Relaxed crystal structures

TiCo2Ni (P4/mmm), relaxed in r2SCAN:
{"group": "P4/mmm", "cell": {"a": 3.539, "c": 3.692}, "sites": [["Ti", "1a", 0, 0, 0], ["Ni", "1c", 0.5, 0.5, 0], ["Co", "2e", 0, 0.5, 0.5]]}

WCo5NiAl (P4/mmm), relaxed in r2SCAN:
{"group": "P4/mmm", "cell": {"a": 3.483, "c": 7.56}, "sites": [["Al", "1a", 0, 0, 0], ["Ni", "1c", 0.5, 0.5, 0], ["W", "1b", 0, 0, 0.5], ["Co", "1d", 0.5, 0.5, 0.5], ["Co", "4i", 0, 0.5, 0.2487]]}

HfTaCo5Ni (Immm), relaxed in r2SCAN:
{"group": "Immm", "cell": {"a": 5.149, "b": 5.158, "c": 7.378}, "sites": [["Hf", "2a", 0, 0, 0], ["Ta", "2c", 0.5, 0.5, 0], ["Ni", "2b", 0, 0.5, 0.5], ["Co", "2d", 0.5, 0, 0.5], ["Co", "8k", 0.25, 0.25, 0.25]]}

Ta2Co5Ni (Amm2), relaxed in r2SCAN:
{"group": "Amm2", "cell": {"a": 4.146, "b": 5.14, "c": 8.885}, "sites": [["Ta", "2a", 0, 0, 0.3333], ["Ni", "2a", 0, 0, 0.8401], ["Co", "4d", 0, 0.2395, 0.0791], ["Ta", "2b", 0.5, 0, 0.6646], ["Co", "2b", 0.5, 0, 0.1602], ["Co", "4e", 0.5, 0.2376, 0.9208]]}

Co2NiN (C2221), relaxed in r2SCAN:
{"group": "C222_1", "cell": {"a": 4.589, "b": 7.892, "c": 4.273}, "sites": [["Ni", "4a", 0.3366, 0, 0], ["Co", "8c", 0.846, 0.1601, -0.0145], ["N", "4b", 0, 0.3271, 0.25]]}

Ta3Co10Ni2Ge (Fmmm), relaxed in r2SCAN:
{"group": "Fmmm", "cell": {"a": 10.167, "b": 10.168, "c": 7.221}, "sites": [["Ge", "4a", 0, 0, 0], ["Ta", "4b", 0, 0, 0.5], ["Ta", "8e", 0.25, 0.25, 0], ["Ni", "8g", 0.2474, 0, 0], ["Co", "8h", 0, 0.2469, 0], ["Co", "32p", 0.1241, 0.1235, 0.2482]]}

W2Co5Ni (Amm2), relaxed in r2SCAN:
{"group": "Amm2", "cell": {"a": 4.124, "b": 5.066, "c": 8.811}, "sites": [["W", "2a", 0, 0, 0.3333], ["Ni", "2a", 0, 0, 0.8355], ["Co", "4d", 0, 0.2446, 0.0801], ["W", "2b", 0.5, 0, 0.6636], ["Co", "2b", 0.5, 0, 0.1654], ["Co", "4e", 0.5, 0.2428, 0.9187]]}

Sc2Co5NiB (I4mm), relaxed in r2SCAN:
{"group": "I4mm", "cell": {"a": 5.266, "c": 7.594}, "sites": [["B", "2a", 0, 0, 0], ["Ni", "2a", 0, 0, 0.2597], ["Co", "2a", 0, 0, 0.7435], ["Co", "8c", 0.2642, 0.2642, 0.0034], ["Sc", "4b", 0, 0.5, 0.2527]]}
